Relaxed structures: Sb(0001) on YVO4(100) (zircon structure)

The metal film is strained to fit the substrate, and the learned potential PET-MAD placed it. DFT then relaxed the substrate's upper half and the film's two nearest planes, with the rest of the film rigid.

The substrate's slab alone (48 O, 12 V and 12 Y atoms), relaxed in r2SCAN+rVV10:
72
Lattice="0 7.1046 0 -12.5436 0 0 0 0 32.8011" pbc="T T F"
O -8.239 0.005 5.5
O -1.967 0.005 5.5
O -9.009 3.553 5.5
O -2.737 3.553 5.5
O -10.537 1.301 6.636
O -4.265 1.301 6.636
O -6.709 2.253 6.631
O -0.437 2.253 6.631
O -6.71 4.854 6.629
O -0.438 4.854 6.629
O -10.536 5.805 6.63
O -4.264 5.805 6.63
V -9.393 0.001 6.69
V -3.121 0.001 6.69
V -7.854 3.554 6.689
V -1.582 3.554 6.689
Y -6.311 0.001 6.82
Y -0.039 0.001 6.82
Y -10.937 3.552 6.821
Y -4.665 3.552 6.821
O -8.91 3.553 8.068
O -2.638 3.553 8.068
O -8.335 7.101 8.069
O -2.063 7.101 8.069
O -11.447 3.552 9.008
O -5.176 3.552 9.008
O -12.072 7.104 9.008
O -5.8 7.104 9.008
V -10.976 0 10.316
Y -7.84 0 10.316
V -4.704 0 10.316
Y -1.568 0 10.316
O -9.886 1.311 10.316
O -3.614 1.311 10.316
O -7.362 2.241 10.316
O -1.09 2.241 10.316
Y -9.408 3.552 10.316
V -6.272 3.552 10.316
Y -3.136 3.552 10.316
V 0 3.552 10.316
O -7.362 4.863 10.316
O -1.09 4.863 10.316
O -9.886 5.794 10.316
O -3.614 5.794 10.316
O -12.075 0 11.624
O -5.803 0 11.624
O -11.446 3.552 11.625
O -5.174 3.552 11.625
O -8.909 3.554 12.564
O -2.637 3.554 12.564
O -8.339 7.101 12.563
O -2.067 7.101 12.563
Y -10.939 3.552 13.813
Y -4.667 3.552 13.813
Y -6.313 7.104 13.813
Y -0.041 7.104 13.813
V -9.395 -0.001 13.942
V -3.123 -0.001 13.942
V -7.856 3.553 13.945
V -1.584 3.553 13.945
O -10.539 1.3 13.994
O -4.267 1.3 13.994
O -6.712 2.252 14.004
O -0.441 2.252 14.004
O -6.714 4.854 14.004
O -0.442 4.854 14.004
O -10.539 5.805 14.001
O -4.267 5.805 14.001
O -8.241 0.002 15.132
O -1.969 0.002 15.132
O -9.015 3.551 15.131
O -2.743 3.551 15.131

The strained film alone (36 Sb atoms), relaxed in r2SCAN+rVV10:
36
Lattice="0 7.1046 0 -12.5436 0 0 0 0 32.8011" pbc="T T F"
Sb -11.731 1.55 16.306
Sb -7.55 1.55 16.306
Sb -3.369 1.55 16.306
Sb -9.641 5.103 16.306
Sb -5.46 5.103 16.306
Sb -1.278 5.103 16.306
Sb -9.641 2.724 17.89
Sb -5.46 2.724 17.89
Sb -1.279 2.724 17.89
Sb -11.732 6.277 17.89
Sb -7.55 6.277 17.89
Sb -3.369 6.277 17.89
Sb -9.639 0.31 20.544
Sb -5.457 0.31 20.544
Sb -1.276 0.31 20.544
Sb -11.729 3.862 20.544
Sb -7.548 3.862 20.544
Sb -3.367 3.862 20.544
Sb -11.729 1.494 22.055
Sb -7.548 1.494 22.055
Sb -3.367 1.494 22.055
Sb -9.639 5.046 22.055
Sb -5.457 5.046 22.055
Sb -1.276 5.046 22.055
Sb -9.639 2.678 24.326
Sb -5.457 2.678 24.326
Sb -1.276 2.678 24.326
Sb -11.729 6.231 24.326
Sb -7.548 6.231 24.326
Sb -3.367 6.231 24.326
Sb -9.639 0.31 25.836
Sb -5.457 0.31 25.836
Sb -1.276 0.31 25.836
Sb -11.729 3.862 25.836
Sb -7.548 3.862 25.836
Sb -3.367 3.862 25.836
